Relaxed structures: Cmcm Hf3AlN(021) on Fm-3m TiN(100)

2 cells of Hf3AlN(021) on 8 of TiN(100), with [100] along [01-3]; the film is strained by +3.4% and +0.2% in the plane and −1.0% along its normal. The learned potential PET-MAD placed the film on the substrate, for up to three pairs of terminations. DFT then relaxed up to 6 Å on each side of the interface, with the rest of the substrate held and the rest of the film rigid, and the same atoms of each slab alone.

The interface (12 Al, 36 Hf, 60 N and 48 Ti atoms), relaxed in r2SCAN+rVV10:
156
Lattice="2.9929 5.9858 0 -8.9787 5.9858 0 0 0 40.32" pbc="T T F"
N -2.991 2.993 7.36
N 0.001 2.993 7.36
N -8.977 5.985 7.36
N -5.984 5.985 7.36
N -2.991 5.985 7.36
N 0.001 5.985 7.36
N -5.984 8.978 7.36
N -2.992 8.978 7.36
Ti -1.496 1.494 7.542
Ti -4.489 4.487 7.542
Ti -1.496 4.487 7.542
Ti 1.496 4.487 7.542
Ti -7.482 7.48 7.542
Ti -4.489 7.48 7.542
Ti -1.496 7.48 7.542
Ti -4.489 10.473 7.542
N -1.497 1.495 9.523
Ti -2.995 2.991 9.543
Ti -0.002 2.991 9.543
N -4.49 4.488 9.523
N -1.497 4.488 9.523
N 1.496 4.488 9.523
Ti -5.988 5.984 9.543
Ti -2.995 5.984 9.543
Ti -0.002 5.984 9.543
Ti 2.991 5.984 9.543
N -7.482 7.48 9.523
N -4.49 7.481 9.523
N -1.497 7.481 9.523
Ti -5.988 8.977 9.543
Ti -2.995 8.977 9.543
N -4.49 10.473 9.523
Ti -1.499 1.496 11.623
Ti -4.492 4.489 11.623
Ti -1.499 4.489 11.623
Ti 1.494 4.489 11.623
Ti -7.485 7.482 11.623
Ti -4.492 7.482 11.623
Ti -1.499 7.482 11.623
Ti -4.492 10.475 11.623
N -2.993 2.992 11.653
N -0.001 2.992 11.653
N -5.986 5.984 11.653
N -2.993 5.984 11.653
N -0.001 5.985 11.653
N 2.992 5.984 11.653
N -5.986 8.977 11.653
N -2.993 8.977 11.653
N -1.491 1.492 13.74
N -4.493 4.49 13.726
N -1.494 4.489 13.732
N -7.489 7.479 13.742
N -4.499 7.485 13.729
N -1.497 7.484 13.715
N -4.497 10.476 13.74
Ti -2.987 2.988 13.762
Ti 0.008 2.99 13.785
N 1.496 4.486 13.751
Ti -6.002 5.992 13.767
Ti -2.996 5.986 13.755
Ti 0.007 5.984 13.768
Ti 2.984 5.979 13.77
Ti -5.987 8.983 13.766
Ti -3.004 8.98 13.76
N -2.986 2.99 15.805
Ti -4.489 4.492 15.846
N -5.99 5.983 15.845
N -3.001 5.997 15.804
N 0.002 5.986 15.837
Ti -1.497 7.491 15.827
N -2.996 8.985 15.831
Ti -1.473 1.486 15.882
N -0.003 2.988 15.876
Ti -1.505 4.498 15.862
Ti 1.488 4.475 15.909
Ti -7.497 7.47 15.873
Ti -4.517 7.489 15.851
N -5.997 8.979 15.869
Ti -4.488 10.48 15.871
N -5.989 11.962 15.905
Ti -2.991 2.97 17.799
Ti -3.012 6.052 17.797
Ti -3.013 8.974 17.847
Ti 0.003 2.988 17.887
Ti -6.013 5.99 17.882
Ti 0.003 6.026 17.867
Ti -5.958 8.991 17.945
N -7.501 7.464 17.995
N -4.517 7.468 18.007
N -1.491 7.496 17.954
Ti -6.008 11.854 18.003
N -1.471 1.509 18.065
N -4.433 4.499 18.096
N -1.555 4.516 18.086
N -4.427 10.468 18.057
N 1.402 4.481 18.162
Al -7.455 7.227 20.035
Hf -2.886 4.518 20.107
Hf -1.487 7.543 20.097
Hf -1.457 1.764 20.279
Hf -4.519 7.28 20.255
Hf -6.258 4.365 20.42
Hf 0.356 4.726 20.368
Al -6.011 9.572 20.572
N -4.52 5.338 21.474
N -2.989 8.291 21.576
Hf -6.1 11.628 22.348
Hf 1.293 2.633 22.497
Al -1.371 3.777 22.542
Hf -4.266 3.334 22.566
Hf -2.791 6.312 22.581
Al 0.131 6.756 22.562
Hf -5.973 5.997 23.055
Hf -4.477 9.004 23.069
N -7.972 6.878 23.834
N -6.466 9.915 23.839
Hf -0.967 1.788 24.586
Hf 0.537 4.794 24.587
Al -5.58 3.954 25.001
Al -4.087 6.939 25.003
Hf -2.694 4.449 25.179
Hf -1.197 7.442 25.179
Hf -6.772 8.164 25.237
Hf -5.276 11.157 25.237
N -2.437 2.487 26.19
N -0.941 5.479 26.19
Hf -5.578 5.783 27.14
Hf -4.082 8.776 27.14
Hf -0.677 3.516 27.194
Hf 0.819 6.509 27.194
Al -8.275 7.022 27.395
Al -6.778 10.015 27.395
Hf -3.934 3.176 27.782
Hf -2.438 6.169 27.782
N -5.876 4.059 28.561
N -4.38 7.052 28.561
Hf -6.333 7.954 29.288
Hf -4.836 10.947 29.288
Al -2.001 4.141 29.727
Al -0.504 7.134 29.727
Hf -0.611 1.64 29.882
Hf 0.886 4.633 29.882
Hf -4.727 5.348 29.978
Hf -3.231 8.341 29.978
N 1.191 2.642 30.834
N 2.688 5.635 30.834
Hf -7.58 6.681 31.87
Hf -6.083 9.674 31.87
Hf -3.42 3.015 32.072
Hf -1.924 6.008 32.072
Al -6.22 4.169 32.221
Al -4.723 7.162 32.221
Hf -0.249 3.334 32.468
Hf 1.248 6.327 32.468
N -2.012 4.189 32.976
N -0.516 7.181 32.976

The strained slab of Cmcm Hf3AlN(021) alone (12 Al, 36 Hf and 12 N atoms), relaxed in r2SCAN+rVV10:
60
Lattice="2.9929 5.9858 0 -8.9787 5.9858 0 0 0 26.88" pbc="T T F"
Hf -2.957 4.552 6.966
Hf -1.462 7.543 6.966
Al -7.497 6.731 7.175
Al -6 9.725 7.175
Hf -4.641 7.223 7.45
Hf -1.377 1.94 7.484
Hf -6.137 4.23 7.45
Hf 0.12 4.933 7.484
N -4.447 5.269 8.452
N -2.95 8.262 8.452
Hf -7.668 8.603 9.313
Hf -6.172 11.596 9.313
Hf -4.229 3.314 9.515
Hf -2.733 6.307 9.515
Al -1.375 3.815 9.578
Al 0.121 6.807 9.578
Hf -5.989 5.984 9.996
Hf -4.492 8.977 9.996
N -7.958 6.879 10.755
N -6.461 9.872 10.755
Hf -0.96 1.79 11.517
Hf 0.537 4.782 11.518
Al -5.588 3.943 11.94
Al -4.092 6.936 11.94
Hf -2.702 4.447 12.12
Hf -1.205 7.439 12.12
Hf -6.78 8.162 12.177
Hf -5.284 11.154 12.177
N -2.445 2.484 13.13
N -0.949 5.477 13.13
Hf -0.685 3.513 14.134
Hf -5.586 5.78 14.08
Hf 0.811 6.506 14.134
Hf -4.09 8.773 14.08
Al -8.283 7.02 14.336
Al -6.786 10.013 14.336
Hf -3.942 3.174 14.722
Hf -2.446 6.167 14.722
N -5.884 4.057 15.501
N -4.388 7.05 15.501
Hf -6.341 7.952 16.228
Hf -4.844 10.945 16.228
Al -2.009 4.139 16.668
Al -0.512 7.132 16.668
Hf -0.619 1.637 16.823
Hf 0.878 4.63 16.823
Hf -4.736 5.346 16.919
Hf -3.239 8.339 16.919
N 1.183 2.639 17.775
N 2.68 5.632 17.775
Hf -7.588 6.678 18.81
Hf -6.091 9.671 18.81
Hf -3.428 3.013 19.012
Hf -1.932 6.005 19.012
Al -6.228 4.167 19.161
Al -4.731 7.16 19.161
Hf -0.257 3.332 19.408
Hf 1.239 6.325 19.408
N -2.02 4.186 19.917
N -0.524 7.179 19.917

The interface (12 Al, 36 Hf, 60 N and 48 Ti atoms), relaxed in r2SCAN+rVV10:
156
Lattice="2.9929 5.9858 0 -8.9787 5.9858 0 0 0 38.4" pbc="T T F"
N -2.991 2.993 6.699
N 0.001 2.993 6.699
N -8.977 5.985 6.699
N -5.984 5.985 6.699
N -2.991 5.985 6.699
N 0.001 5.985 6.699
N -5.984 8.978 6.699
N -2.992 8.978 6.699
Ti -1.496 1.494 6.882
Ti -4.489 4.487 6.882
Ti -1.496 4.487 6.882
Ti 1.496 4.487 6.882
Ti -7.482 7.48 6.882
Ti -4.489 7.48 6.882
Ti -1.496 7.48 6.882
Ti -4.489 10.473 6.882
N -1.497 1.495 8.863
Ti -2.995 2.991 8.883
Ti -0.002 2.991 8.883
N -4.49 4.488 8.863
N -1.497 4.488 8.863
N 1.496 4.488 8.863
Ti -5.988 5.984 8.883
Ti -2.995 5.984 8.883
Ti -0.002 5.984 8.883
Ti 2.991 5.984 8.883
N -7.482 7.48 8.863
N -4.49 7.481 8.863
N -1.497 7.481 8.863
Ti -5.988 8.977 8.883
Ti -2.995 8.977 8.883
N -4.49 10.473 8.863
Ti -1.499 1.496 10.963
N -2.993 2.992 10.992
N -0.001 2.992 10.992
Ti -4.492 4.489 10.963
Ti -1.499 4.489 10.963
Ti 1.494 4.489 10.963
N -5.986 5.984 10.992
N -2.993 5.984 10.992
N -0.001 5.985 10.992
N 2.992 5.984 10.992
Ti -7.485 7.482 10.963
Ti -4.492 7.482 10.963
Ti -1.499 7.482 10.963
N -5.986 8.977 10.992
N -2.993 8.977 10.992
Ti -4.492 10.475 10.963
N -1.502 1.496 13.074
Ti -3.007 2.993 13.101
Ti -0.008 2.992 13.11
N -4.493 4.488 13.078
N -1.5 4.492 13.067
N 1.493 4.489 13.07
Ti -5.988 5.979 13.11
Ti -2.994 5.986 13.112
Ti 0.001 5.996 13.101
N -7.484 7.478 13.073
N -4.489 7.484 13.072
N -1.499 7.485 13.081
Ti -5.984 8.98 13.107
Ti -2.995 8.981 13.104
N -4.491 10.473 13.071
Ti -5.985 11.963 13.1
Ti -1.499 1.502 15.206
N -3.003 2.994 15.209
N -0.002 2.992 15.162
Ti -4.489 4.493 15.214
Ti -1.5 4.5 15.181
Ti 1.476 4.487 15.199
N -5.989 5.984 15.21
N -3.001 5.995 15.18
N -0.003 5.992 15.216
N 2.987 5.981 15.155
Ti -7.483 7.484 15.188
Ti -4.5 7.476 15.193
Ti -1.511 7.494 15.231
N -5.993 8.977 15.191
N -2.995 8.98 15.201
Ti -4.476 10.455 15.192
Ti -0.044 3.019 17.143
Ti -2.957 5.967 17.192
Ti -5.96 8.941 17.232
Ti -5.98 11.88 17.162
Ti -2.999 2.95 17.289
N -1.481 4.476 17.271
N 1.476 4.457 17.33
Ti -6.023 6.044 17.255
Ti 0.04 6.06 17.29
Ti -3.029 9.05 17.338
N -1.423 1.483 17.412
N -4.468 4.529 17.354
N -4.52 7.49 17.362
N -1.533 7.489 17.395
N -4.503 10.495 17.375
N -7.528 7.492 17.474
Al -1.394 4.631 19.323
N -2.993 9.236 19.324
Hf -0.235 1.283 19.521
Hf 1.47 4.165 19.5
Hf -4.374 4.692 19.581
Hf -2.233 7.405 19.633
Hf -4.529 10.58 19.706
Al -2.716 2.47 20.049
Hf -5.965 7.4 20.082
N -3.999 6.718 20.693
N 1.137 2.396 20.869
N 2.533 5.439 20.918
Hf 0.525 6.21 21.685
Hf -0.774 3.264 21.823
Al -4.005 8.395 21.952
Al -5.647 5.271 22.057
Hf -2.664 5.858 22.285
Hf -8.164 6.603 22.276
Hf -6.626 9.611 22.304
Hf -4.11 2.882 22.387
N -2.372 3.907 23.335
N -0.887 6.894 23.339
Hf -2.103 1.937 24.308
Hf -0.607 4.93 24.308
Hf -5.508 7.197 24.254
Hf -4.011 10.19 24.254
Al 0.775 2.451 24.509
Al 2.271 5.444 24.509
Hf -3.863 4.59 24.896
Hf -2.367 7.583 24.896
N -5.816 5.491 25.664
N -4.32 8.484 25.664
Hf -7.768 6.393 26.427
Hf -6.271 9.386 26.427
Al -3.422 2.546 26.81
Al -1.926 5.538 26.81
Hf -0.539 3.059 27.014
Hf 0.958 6.052 27.014
Hf -4.609 6.767 27.061
Hf -3.112 9.76 27.061
N -0.291 1.099 28.015
N 1.205 4.092 28.015
Hf -3.453 4.407 28.95
Hf -1.957 7.4 28.95
Hf -7.524 8.127 29.099
Hf -6.028 11.12 29.099
Al -6.163 5.652 29.169
Al -4.666 8.645 29.169
Hf -1.805 1.799 29.571
Hf -0.308 4.792 29.571
N -3.732 2.68 30.352
N -2.235 5.673 30.352
Hf -4.207 6.586 31.086
Hf -2.711 9.579 31.086
Al 0.077 2.774 31.638
Al 1.573 5.766 31.638
Hf -2.629 4.007 31.731
Hf -7.466 6.227 31.652
Hf -1.133 7 31.731
Hf -5.97 9.22 31.652

The strained slab of Cmcm Hf3AlN(021) alone (12 Al, 36 Hf and 12 N atoms), relaxed in r2SCAN+rVV10:
60
Lattice="2.9929 5.9858 0 -8.9787 5.9858 0 0 0 25.92" pbc="T T F"
N -4.392 6.708 6.594
N -2.896 9.7 6.594
Hf -4.22 4.747 7.108
Hf -2.722 7.739 7.108
Hf -0.028 1.014 7.261
Al -2.711 2.206 7.34
Hf 1.468 4.007 7.261
Al -1.218 5.192 7.339
Hf -5.914 7.397 7.744
Hf -4.418 10.39 7.743
N 1.074 2.337 8.597
N 2.57 5.33 8.596
Hf -0.863 3.218 9.396
Hf 0.632 6.211 9.395
Al -5.489 5.362 9.723
Al -3.993 8.354 9.723
Hf -4.073 2.87 9.923
Hf -2.576 5.862 9.923
Hf -8.189 6.591 10.009
Hf -6.692 9.584 10.009
N -2.357 3.912 10.944
N -0.86 6.905 10.943
Hf -5.491 7.205 11.896
Hf -3.995 10.198 11.896
Hf -2.087 1.945 11.95
Hf -0.59 4.938 11.95
Al 0.791 2.458 12.152
Al 2.288 5.451 12.152
Hf -3.847 4.598 12.538
Hf -2.35 7.591 12.538
N -5.8 5.499 13.306
N -4.303 8.492 13.306
Hf -7.751 6.401 14.069
Hf -6.255 9.394 14.069
Al -3.406 2.553 14.452
Al -1.909 5.546 14.452
Hf -0.522 3.067 14.656
Hf 0.974 6.06 14.656
Hf -4.592 6.775 14.703
Hf -3.096 9.768 14.703
N -0.275 1.107 15.657
N 1.222 4.1 15.657
Hf -3.436 4.415 16.593
Hf -1.94 7.408 16.593
Hf -7.508 8.135 16.741
Hf -6.011 11.128 16.741
Al -6.146 5.659 16.811
Al -4.65 8.652 16.811
Hf -1.788 1.807 17.213
Hf -0.292 4.8 17.213
N -3.715 2.688 17.994
N -2.218 5.681 17.994
Hf -4.19 6.594 18.729
Hf -2.694 9.587 18.729
Al 0.093 2.781 19.28
Al 1.59 5.774 19.28
Hf -7.449 6.235 19.294
Hf -5.953 9.228 19.294
Hf -2.613 4.015 19.373
Hf -1.116 7.008 19.373

The interface (12 Al, 36 Hf, 60 N and 48 Ti atoms), relaxed in r2SCAN+rVV10:
156
Lattice="2.9929 5.9858 0 -8.9787 5.9858 0 0 0 38.4" pbc="T T F"
N -2.991 2.993 6.626
N 0.001 2.993 6.626
N -8.977 5.985 6.626
N -5.984 5.985 6.626
N -2.991 5.985 6.626
N 0.001 5.985 6.626
N -5.984 8.978 6.626
N -2.992 8.978 6.626
Ti -1.496 1.494 6.809
Ti -4.489 4.487 6.809
Ti -1.496 4.487 6.809
Ti 1.496 4.487 6.809
Ti -7.482 7.48 6.809
Ti -4.489 7.48 6.809
Ti -1.496 7.48 6.809
Ti -4.489 10.473 6.809
N -1.497 1.495 8.79
Ti -2.995 2.991 8.81
Ti -0.002 2.991 8.81
N -4.49 4.488 8.79
N -1.497 4.488 8.79
N 1.496 4.488 8.79
Ti -5.988 5.984 8.81
Ti -2.995 5.984 8.81
Ti -0.002 5.984 8.81
Ti 2.991 5.984 8.81
N -7.482 7.48 8.79
N -4.49 7.481 8.79
N -1.497 7.481 8.79
Ti -5.988 8.977 8.81
Ti -2.995 8.977 8.81
N -4.49 10.473 8.79
Ti -1.499 1.496 10.89
N -2.993 2.992 10.919
N -0.001 2.992 10.919
Ti -4.492 4.489 10.89
Ti -1.499 4.489 10.89
Ti 1.494 4.489 10.89
N -5.986 5.984 10.919
N -2.993 5.984 10.919
N -0.001 5.985 10.919
N 2.992 5.984 10.919
Ti -7.485 7.482 10.89
Ti -4.492 7.482 10.89
Ti -1.499 7.482 10.89
N -5.986 8.977 10.919
N -2.993 8.977 10.919
Ti -4.492 10.475 10.89
N -1.496 1.495 13.011
Ti -2.997 2.991 13.021
Ti 0.01 3.003 13.031
N -4.492 4.485 13.002
N -1.496 4.492 13.016
N 1.496 4.494 13.003
Ti -5.99 5.986 13.025
Ti -2.993 5.993 13.024
Ti -0.003 5.986 13.023
Ti 2.99 5.982 13.018
N -7.487 7.48 13.007
N -4.493 7.48 12.989
N -1.495 7.484 13.005
Ti -5.989 8.978 13.025
Ti -3.001 8.965 13.023
N -4.489 10.473 13.008
N -2.989 2.99 15.123
N -0.004 3.004 15.125
Ti -4.487 4.48 15.12
Ti 1.488 4.511 15.127
N -8.965 5.994 15.116
N -5.996 5.975 15.113
N -2.996 5.984 15.121
N 0.002 5.994 15.133
Ti -7.477 7.489 15.136
Ti -4.498 7.473 15.087
Ti -1.484 7.474 15.131
N -5.996 8.977 15.118
N -2.994 8.975 15.121
Ti -1.477 1.506 15.162
Ti -1.519 4.489 15.171
Ti -4.503 10.453 15.154
Ti -5.933 5.971 17.135
N -1.437 1.515 17.22
Ti -3.043 2.993 17.199
Ti 0.008 3.063 17.154
N -4.52 4.484 17.184
Ti -2.981 6.022 17.191
Ti -0.053 6.033 17.216
Ti -3.003 8.888 17.173
Ti -5.967 8.956 17.215
Ti -5.968 11.931 17.227
N -1.567 4.51 17.314
N 1.465 4.525 17.255
N -7.438 7.484 17.268
N -4.495 7.46 17.261
N -1.482 7.493 17.331
N -4.478 10.434 17.257
N -6.175 9.153 19.22
Al -4.732 4.309 19.258
N -8.826 5.985 19.287
Hf -1.086 1.646 19.362
Hf 1.256 4.648 19.516
Hf -4.577 10.359 19.45
Hf -1.959 4.465 19.593
Hf -7.025 7.397 19.587
Al -3.796 6.793 19.734
Hf -1.016 7.456 19.798
N -2.218 2.441 21.003
N -0.574 5.362 20.985
Hf -5.261 5.609 21.857
Hf -3.643 8.563 21.903
Hf -0.358 3.329 21.955
Hf 1.044 6.375 22.026
Al -6.427 9.831 22.122
Al -7.982 6.805 22.183
Hf -3.583 3.052 22.535
Hf -2.103 6.013 22.515
N -5.596 3.929 23.28
N -4.107 6.9 23.287
Hf -6.041 7.799 24.071
Hf -4.545 10.792 24.071
Al -1.696 3.952 24.454
Al -0.199 6.945 24.454
Hf -0.308 1.473 24.657
Hf 1.188 4.466 24.657
Hf -4.387 5.188 24.715
Hf -2.891 8.181 24.715
N -7.534 8.489 25.668
N -6.037 11.482 25.668
Hf -3.193 2.806 26.618
Hf -1.697 5.799 26.618
Hf -7.271 6.525 26.672
Hf -5.774 9.518 26.672
Al -5.889 4.046 26.874
Al -4.393 7.039 26.874
Hf -0.044 3.195 27.275
Hf 1.453 6.188 27.275
N -2.01 4.086 28.041
N -0.514 7.079 28.041
Hf -3.964 4.984 28.811
Hf -2.468 7.977 28.811
Al 0.395 1.161 29.205
Al 1.891 4.154 29.205
Hf -5.712 7.642 29.296
Hf -4.215 10.635 29.296
Hf -2.318 2.364 29.475
Hf -0.822 5.357 29.475
N -5.495 5.694 30.319
N -3.998 8.687 30.319
Hf 0.404 3.034 31.329
Hf 1.9 6.027 31.329
Hf -5.299 3.757 31.399
Hf -3.803 6.75 31.399
Al -2.413 4.227 31.691
Al -0.917 7.22 31.691
Hf -6.971 6.406 31.84
Hf -5.474 9.399 31.84

The strained slab of Cmcm Hf3AlN(021) alone (12 Al, 36 Hf and 12 N atoms), relaxed in r2SCAN+rVV10:
60
Lattice="2.9929 5.9858 0 -8.9787 5.9858 0 0 0 26.88" pbc="T T F"
N -7.896 6.784 7.001
N -6.399 9.777 7.001
Hf -0.687 1.633 7.508
Hf 0.809 4.626 7.508
Al -5.153 3.762 7.742
Al -3.656 6.755 7.742
Hf -6.483 7.952 7.918
Hf -4.986 10.945 7.918
Hf -2.334 4.274 8.086
Hf -0.837 7.267 8.086
N -2.127 2.32 9.078
N -0.631 5.313 9.078
Hf -5.184 5.59 9.925
Hf -3.687 8.583 9.925
Hf -0.316 3.316 10.07
Hf 1.18 6.309 10.07
Al -7.925 6.813 10.221
Al -6.428 9.806 10.221
Hf -3.586 2.997 10.645
Hf -2.09 5.99 10.645
N -5.564 3.905 11.368
N -4.068 6.898 11.368
Hf -6.004 7.78 12.15
Hf -4.508 10.773 12.15
Al -1.659 3.932 12.533
Al -0.162 6.925 12.533
Hf -0.272 1.453 12.736
Hf 1.225 4.446 12.736
Hf -4.35 5.168 12.794
Hf -2.853 8.161 12.794
N -7.497 8.47 13.747
N -6 11.462 13.747
Hf -3.156 2.787 14.697
Hf -1.66 5.78 14.697
Hf -7.234 6.506 14.751
Hf -5.737 9.499 14.751
Al -5.852 4.026 14.952
Al -4.356 7.019 14.952
Hf -0.007 3.176 15.353
Hf 1.49 6.169 15.353
N -1.973 4.067 16.12
N -0.477 7.06 16.12
Hf -3.927 4.964 16.89
Hf -2.431 7.957 16.89
Al 0.432 1.142 17.284
Al 1.928 4.135 17.284
Hf -5.675 7.622 17.375
Hf -4.178 10.615 17.375
Hf -2.281 2.345 17.553
Hf -0.784 5.338 17.553
N -5.458 5.675 18.398
N -3.961 8.668 18.398
Hf 0.441 3.014 19.408
Hf 1.937 6.007 19.408
Hf -5.262 3.738 19.477
Hf -3.766 6.731 19.477
Al -2.377 4.207 19.77
Al -0.88 7.2 19.77
Hf -6.934 6.386 19.919
Hf -5.437 9.379 19.919
